Relaxed structures: Fm-3m Pt(100) on R-3 Zn2SiO4(21-31)

17 cells of Pt(100) on 1 of Zn2SiO4(21-31), with [012] along [1-10-1]; the film is strained by −1.2% and −2.5% in the plane and +2.8% along its normal. The learned potential PET-MAD placed the film on the substrate, for up to three pairs of terminations. DFT then relaxed up to 6 Å on each side of the interface, with the rest of the substrate held and the rest of the film rigid, and the same atoms of each slab alone.

The interface (O120Pt102Si30Zn60), relaxed in r2SCAN+rVV10:
312
Lattice="8.6096 0 0 0.6978 14.738 0 0 0 44.8" pbc="T T F"
O 7.141 8.375 6.734
O 7.817 0.298 6.816
O 1.213 3.754 7.017
Zn 0.173 2.161 7.07
O 4.536 7.956 7.102
O 1.685 13.054 7.141
Zn 6.033 0.001 7.245
Zn 7.267 10.04 7.304
O 5.34 13.546 7.28
Zn 2.918 7.164 7.431
O 7.08 3.221 7.55
O 1.406 8.215 7.565
Zn 7.737 5.022 7.747
Si 5.985 7.808 7.721
Zn 2.54 11.674 7.942
Si 0.967 14.278 7.861
O 6.326 6.253 8.136
O 6.977 11.639 8.069
O 1.166 0.851 8.226
O 3.179 5.382 8.158
Si 1.848 4.433 8.347
O 4.32 11.287 8.422
Si 5.53 12.406 8.376
O 5.834 1.226 8.762
O 0.617 5.411 8.838
O 1.19 10.537 8.812
Si 6.517 2.674 8.987
Si 1.399 8.905 9.001
O 6.031 8.813 9.095
Zn 4.874 5.455 9.176
O 8.85 13.689 9.255
Zn 8.43 11.81 9.414
O 2.215 3.345 9.508
O 5.386 3.646 9.642
O 2.852 8.619 9.737
Zn 4.411 9.733 9.665
Zn 0.981 1.905 9.832
O 5.676 13.022 9.889
O 7.785 2.653 10.025
O 8.885 8.294 10.019
Zn 5.361 0.136 10.277
Zn 8.832 6.402 10.429
Zn 3.809 2.963 10.537
Zn 7.222 9.054 10.633
O 4.868 6.451 10.883
O 3.837 1.081 11.014
O 7.708 10.918 10.978
Zn 3.158 7.333 11.149
O 1.235 0.616 11.236
Zn 9.055 14.152 11.176
O 7.311 5.6 11.329
O 1.815 5.985 11.465
O 4.378 10.481 11.547
O 6.723 0.327 11.631
Zn 7.657 3.726 11.648
Zn 5.048 12.319 11.585
Si 2.686 0.438 11.948
Si 6.092 6.483 11.97
O 3.446 3.97 12.153
O 6.654 7.997 12.175
O 3.657 13.584 12.223
O 9.205 12.607 12.411
Si 2.067 4.767 12.504
Si 7.938 11.569 12.463
O 0.8 3.728 12.557
O 6.348 2.752 12.745
O 3.352 8.339 12.793
O 6.559 12.365 12.815
Si 6.622 1.16 13.02
Si 3.913 9.853 12.998
Zn 2.351 12.616 13.315
O 2.548 1.247 13.357
Zn 4.952 3.995 13.382
O 5.649 5.825 13.403
O 8.212 10.373 13.533
O 2.724 10.751 13.676
O 8.049 0.97 13.8
Zn 0.921 2.216 13.795
Zn 6.873 8.998 13.836
O 5.447 0.521 13.948
O 2.291 5.443 13.978
O 5.16 9.877 14.049
Zn 2.771 7.289 14.321
Zn 6.183 13.375 14.424
Zn 1.185 10.063 14.632
Zn 3.899 1.411 14.735
O 2.209 13.561 15.008
O 4.38 3.257 15.078
O 1.223 8.179 15.109
Zn 9.105 14.44 15.221
Zn 5.749 6.484 15.262
O 7.231 7.731 15.257
O 4.644 12.688 15.381
O 7.766 13.065 15.524
O 1.022 2.876 15.654
Zn 1.718 4.705 15.675
O 4.122 7.454 15.7
Zn 5.017 10.822 15.742
Si 8.658 7.54 16.037
Si 3.455 13.586 16.059
O 0.809 11.073 16.242
O 3.319 0.361 16.264
O 0.322 5.948 16.312
O 5.87 4.972 16.5
Si 4.603 3.934 16.553
O 6.773 10.831 16.646
Si 8.039 11.869 16.594
O 3.711 9.855 16.834
O 8.626 0.704 16.882
O 3.224 4.73 16.904
Si 0.578 2.217 17.087
Si 3.984 8.263 17.109
Zn 7.626 4.981 17.404
O 8.52 8.349 17.446
Zn 2.315 11.098 17.471
O 3.011 12.927 17.492
O 4.877 2.738 17.622
O 7.998 3.115 17.765
Zn 3.538 1.363 17.925
O 5.411 8.072 17.889
Zn 6.893 9.319 17.884
O 2.81 7.624 18.037
O 1.824 2.242 18.139
O 8.263 12.546 18.068
Zn 8.743 14.392 18.411
Zn 2.848 5.74 18.514
Zn 6.459 2.428 18.722
Zn 1.262 8.514 18.825
O 7.483 5.926 19.097
O 6.497 0.544 19.198
O 1.742 10.36 19.168
O 3.896 0.096 19.347
Zn 5.77 6.805 19.311
Zn 3.112 13.587 19.352
O 1.309 5.053 19.471
O 4.431 5.43 19.613
O 6.994 9.979 19.743
Zn 1.682 3.187 19.832
Zn 7.691 11.808 19.764
O 1.485 14.556 19.789
Si 8.729 5.95 20.148
Si 6.021 14.643 20.127
O 6.083 3.438 20.332
O 0.681 7.464 20.354
O 6.295 13.051 20.401
Si 1.966 11.036 20.642
O 3.233 12.075 20.589
O 3.438 3.196 20.736
Si 4.704 4.234 20.683
O 0.376 2.219 20.923
O 5.989 7.807 20.971
O 0.587 11.833 20.993
Si 0.655 0.629 21.187
Si 6.552 9.319 21.175
O 5.194 0.719 21.535
Zn 4.989 12.076 21.499
Zn 7.597 3.474 21.572
O 8.287 5.297 21.584
O 2.288 9.856 21.733
O 2.096 0.386 21.91
Zn 3.54 1.646 21.914
O 5.363 10.213 21.874
Zn 0.942 8.478 22.027
O 8.09 0.015 22.125
O 4.878 4.933 22.149
O 7.824 9.354 22.19
Zn 5.342 6.777 22.485
Zn 8.824 12.875 22.571
Zn 6.567 0.963 22.886
Zn 3.855 9.58 22.952
O 4.883 13.05 23.204
O 6.998 2.795 23.285
Zn 8.344 6.002 23.43
O 3.839 7.659 23.398
Zn 3.166 13.889 23.352
O 1.282 7.175 23.452
O 7.317 12.197 23.571
O 1.838 12.492 23.587
O 3.373 2.354 23.739
Zn 4.193 4.073 23.728
O 6.76 7.066 23.772
Zn 7.618 10.323 23.857
Si 6.145 13.117 24.24
Si 2.674 6.95 24.288
O 6.747 14.618 24.385
O 2.949 5.358 24.617
O 0.839 10.208 24.598
O 3.472 10.607 24.58
O 8.382 4.558 24.724
Si 2.021 11.329 24.709
Si 7.103 3.532 24.755
O 6.176 9.47 24.835
O 2.191 0.287 24.909
O 5.7 4.343 24.94
Si 6.522 7.901 25.141
Si 2.915 1.73 25.188
O 5.697 12.583 25.719
O 7.294 2.321 25.829
O 2.457 7.57 25.785
O 1.866 2.757 25.901
Zn 1.399 4.693 25.866
Zn 0.993 8.821 25.925
Zn 4.996 10.711 25.873
O 4.322 1.577 26.003
O 5.314 7.21 25.977
O 7.937 7.803 25.959
Zn 6.282 0.619 26.136
O 1.904 12.137 26.137
Zn 1.82 14.112 26.199
Zn 4.686 5.35 26.253
Pt 2.707 6.516 27.733
Pt 6.149 13.436 27.705
Pt 7.207 2.334 27.921
Pt 1.206 3.024 27.927
Pt 0.881 11.691 27.94
Pt 4.519 1.341 28.011
Pt 5.255 7.518 28.031
Pt 7.904 8.296 28.015
Pt 8.701 14.356 27.97
Pt 8.818 5.63 28.056
Pt 6.942 10.846 28.091
Pt 3.734 3.954 28.173
Pt 6.284 4.843 28.211
Pt 1.883 9.188 28.244
Pt 4.391 10.037 28.176
Pt 3.612 12.62 28.187
Pt 1.999 0.467 28.264
Pt 6.263 0.409 29.906
Pt 8.074 3.888 30.029
Pt 1.972 4.867 29.99
Pt 7.87 12.61 29.97
Pt 0.205 1.331 30.055
Pt 2.839 2.232 30.125
Pt 5.471 3.009 30.074
Pt 4.515 5.711 30.074
Pt 7.117 6.543 30.088
Pt 1.058 7.396 30.067
Pt 3.625 8.244 30.086
Pt 6.188 9.1 30.086
Pt 8.732 10.017 30.059
Pt 2.715 10.908 30.149
Pt 5.326 11.765 30.082
Pt 1.794 13.461 30.093
Pt 4.446 14.344 30.106
Pt 6.286 4.776 32.048
Pt 7.039 10.876 32.047
Pt 8.7 14.337 32.047
Pt 1.972 0.475 32.08
Pt 4.585 1.323 32.07
Pt 7.158 2.177 32.052
Pt 1.119 3.082 32.076
Pt 3.695 3.944 32.058
Pt 8.848 5.659 32.056
Pt 2.792 6.529 32.081
Pt 5.363 7.383 32.085
Pt 7.933 8.265 32.079
Pt 1.896 9.135 32.072
Pt 4.478 9.994 32.1
Pt 0.986 11.752 32.075
Pt 3.591 12.613 32.091
Pt 6.173 13.473 32.055
Pt 6.303 0.464 34.073
Pt 0.266 1.331 34.073
Pt 2.84 2.198 34.073
Pt 5.413 3.065 34.073
Pt 7.986 3.932 34.073
Pt 1.95 4.798 34.073
Pt 4.523 5.665 34.073
Pt 7.096 6.532 34.073
Pt 1.06 7.399 34.073
Pt 3.634 8.266 34.073
Pt 6.207 9.133 34.073
Pt 8.78 10 34.073
Pt 2.744 10.867 34.073
Pt 5.317 11.734 34.073
Pt 7.89 12.601 34.073
Pt 1.854 13.468 34.073
Pt 4.427 14.335 34.073
Pt 1.997 0.463 36.088
Pt 4.57 1.33 36.088
Pt 7.143 2.197 36.088
Pt 1.107 3.064 36.088
Pt 3.68 3.931 36.088
Pt 6.254 4.798 36.088
Pt 8.827 5.665 36.088
Pt 2.791 6.532 36.088
Pt 5.364 7.398 36.088
Pt 7.937 8.265 36.088
Pt 1.901 9.132 36.088
Pt 4.474 9.999 36.088
Pt 7.047 10.866 36.088
Pt 1.011 11.733 36.088
Pt 3.584 12.6 36.088
Pt 6.158 13.467 36.088
Pt 8.731 14.334 36.088
Pt 6.3 0.465 38.054
Pt 0.264 1.332 38.054
Pt 2.837 2.199 38.054
Pt 5.41 3.066 38.054
Pt 7.984 3.933 38.054
Pt 1.947 4.799 38.054
Pt 4.52 5.666 38.054
Pt 7.094 6.533 38.054
Pt 1.057 7.4 38.054
Pt 3.631 8.267 38.054
Pt 6.204 9.134 38.054
Pt 8.777 10.001 38.054
Pt 2.741 10.868 38.054
Pt 5.314 11.735 38.054
Pt 7.888 12.602 38.054
Pt 1.851 13.469 38.054
Pt 4.425 14.336 38.054

The strained slab of Fm-3m Pt(100) alone (Pt102), relaxed in r2SCAN+rVV10:
102
Lattice="8.6096 0 0 0.6978 14.738 0 0 0 23.04" pbc="T T F"
Pt 1.995 0.466 6.558
Pt 4.569 1.333 6.558
Pt 7.141 2.2 6.558
Pt 1.105 3.067 6.558
Pt 3.679 3.933 6.558
Pt 6.252 4.801 6.558
Pt 8.825 5.667 6.558
Pt 2.789 6.534 6.558
Pt 5.362 7.402 6.558
Pt 7.935 8.268 6.558
Pt 1.899 9.135 6.558
Pt 4.472 10.002 6.558
Pt 7.046 10.869 6.558
Pt 1.009 11.736 6.558
Pt 3.582 12.603 6.558
Pt 6.156 13.47 6.558
Pt 8.729 14.337 6.558
Pt 6.301 0.464 8.519
Pt 0.265 1.331 8.519
Pt 2.838 2.198 8.519
Pt 5.411 3.065 8.519
Pt 7.985 3.932 8.519
Pt 1.948 4.799 8.519
Pt 4.522 5.666 8.519
Pt 7.095 6.533 8.519
Pt 1.059 7.4 8.519
Pt 3.632 8.267 8.519
Pt 6.205 9.134 8.519
Pt 8.778 10.001 8.519
Pt 2.742 10.868 8.519
Pt 5.315 11.735 8.519
Pt 7.889 12.601 8.519
Pt 1.852 13.469 8.519
Pt 4.426 14.335 8.519
Pt 1.998 0.462 10.519
Pt 4.572 1.329 10.519
Pt 7.145 2.196 10.519
Pt 1.109 3.063 10.519
Pt 3.682 3.93 10.519
Pt 6.255 4.797 10.519
Pt 8.829 5.664 10.519
Pt 2.792 6.531 10.519
Pt 5.365 7.398 10.519
Pt 7.939 8.265 10.519
Pt 1.902 9.132 10.519
Pt 4.476 9.999 10.519
Pt 7.049 10.865 10.519
Pt 1.012 11.732 10.519
Pt 3.586 12.6 10.519
Pt 6.159 13.466 10.519
Pt 8.732 14.333 10.519
Pt 6.305 0.461 12.523
Pt 0.269 1.327 12.523
Pt 2.842 2.194 12.523
Pt 5.415 3.061 12.523
Pt 7.988 3.928 12.523
Pt 1.952 4.795 12.523
Pt 4.525 5.662 12.523
Pt 7.099 6.529 12.523
Pt 1.062 7.396 12.523
Pt 3.636 8.263 12.523
Pt 6.209 9.13 12.523
Pt 8.782 9.997 12.523
Pt 2.746 10.864 12.523
Pt 5.319 11.731 12.523
Pt 7.892 12.598 12.523
Pt 1.856 13.465 12.523
Pt 4.429 14.332 12.523
Pt 1.999 0.46 14.538
Pt 4.572 1.327 14.538
Pt 7.146 2.194 14.538
Pt 1.109 3.061 14.538
Pt 3.682 3.928 14.538
Pt 6.256 4.794 14.538
Pt 8.829 5.661 14.538
Pt 2.793 6.528 14.538
Pt 5.366 7.395 14.538
Pt 7.939 8.262 14.538
Pt 1.903 9.129 14.538
Pt 4.476 9.996 14.538
Pt 7.05 10.863 14.538
Pt 1.013 11.73 14.538
Pt 3.587 12.597 14.538
Pt 6.16 13.464 14.538
Pt 8.733 14.331 14.538
Pt 6.302 0.462 16.504
Pt 0.266 1.328 16.504
Pt 2.839 2.195 16.504
Pt 5.412 3.062 16.504
Pt 7.986 3.929 16.504
Pt 1.949 4.796 16.504
Pt 4.522 5.663 16.504
Pt 7.096 6.53 16.504
Pt 1.06 7.397 16.504
Pt 3.633 8.264 16.504
Pt 6.206 9.131 16.504
Pt 8.779 9.998 16.504
Pt 2.743 10.865 16.504
Pt 5.316 11.732 16.504
Pt 7.89 12.599 16.504
Pt 1.853 13.466 16.504
Pt 4.427 14.332 16.504
